Relaxed surfaces of BaGeF6 (R-3m)

Miller indices refer to the conventional cell with roughly a = 7.3 Å, c = 7.1 Å. A slab's termination, or an adsorbate's site, needn't be the most stable one. Unless it was free, the lattice is the bulk crystal's, which may come from another functional.

A (11-20) slab (3 Ba, 18 F and 3 Ge atoms), relaxed in r2SCAN+rVV10:
24
Lattice="4.8222 0 0 -1.3762 6.1626 0 0 0 25.5909" pbc="T T F"
F 0.602 2.375 7.901
F 2.844 3.787 7.901
F 2.55 1.455 9.105
Ge 1.723 3.081 9.083
F 0.896 4.708 9.105
Ba 0 0 9.229
F 0.611 2.47 10.391
F 2.835 3.693 10.391
F 3.568 0.588 11.547
F -0.122 5.575 11.547
Ge 2.411 0 12.795
F 1.676 1.637 12.795
Ba -0.688 3.081 12.795
F 1.77 4.526 12.795
F 3.568 0.588 14.043
F -0.122 5.575 14.043
F 0.611 2.47 15.2
F 2.835 3.693 15.2
Ba 0 0 16.362
F 2.55 1.455 16.485
Ge 1.723 3.081 16.508
F 0.896 4.708 16.485
F 0.602 2.375 17.69
F 2.844 3.787 17.69

A (10-10) slab (5 Ba, 30 F and 5 Ge atoms), relaxed in r2SCAN+rVV10:
40
Lattice="7.0607 0 0 0 7.29 0 0 0 27.1056" pbc="T T F"
F 4.738 3.645 7.955
F 2.453 2.418 8.628
F 2.453 4.872 8.628
Ge 3.56 3.645 9.298
Ba 0.076 3.645 9.447
F 2.311 0 10.059
F 4.632 2.37 10.068
F 4.632 4.92 10.068
F 0.082 1.237 10.606
F 0.082 6.053 10.606
F 2.524 3.645 10.813
Ge 1.153 0 11.389
Ba 4.625 0 11.49
F 6.952 3.645 12.098
F 2.157 1.26 12.203
F 2.157 6.03 12.203
F 0.009 0 12.792
F 4.806 2.393 12.846
F 4.806 4.897 12.846
Ba 2.354 3.645 13.553
Ge 5.884 3.645 13.553
F 4.699 0 14.313
F 6.962 2.393 14.26
F 6.962 4.897 14.26
F 2.55 1.26 14.903
F 2.55 6.03 14.903
F 4.816 3.645 15.008
Ba 0.082 0 15.615
Ge 3.555 0 15.716
F 2.183 3.645 16.293
F 4.626 1.237 16.499
F 4.626 6.053 16.499
F 2.396 0 17.047
F 0.075 2.37 17.038
F 0.075 4.92 17.038
Ba 4.631 3.645 17.658
Ge 1.147 3.645 17.807
F 2.254 2.418 18.478
F 2.254 4.872 18.478
F 7.03 3.645 19.151
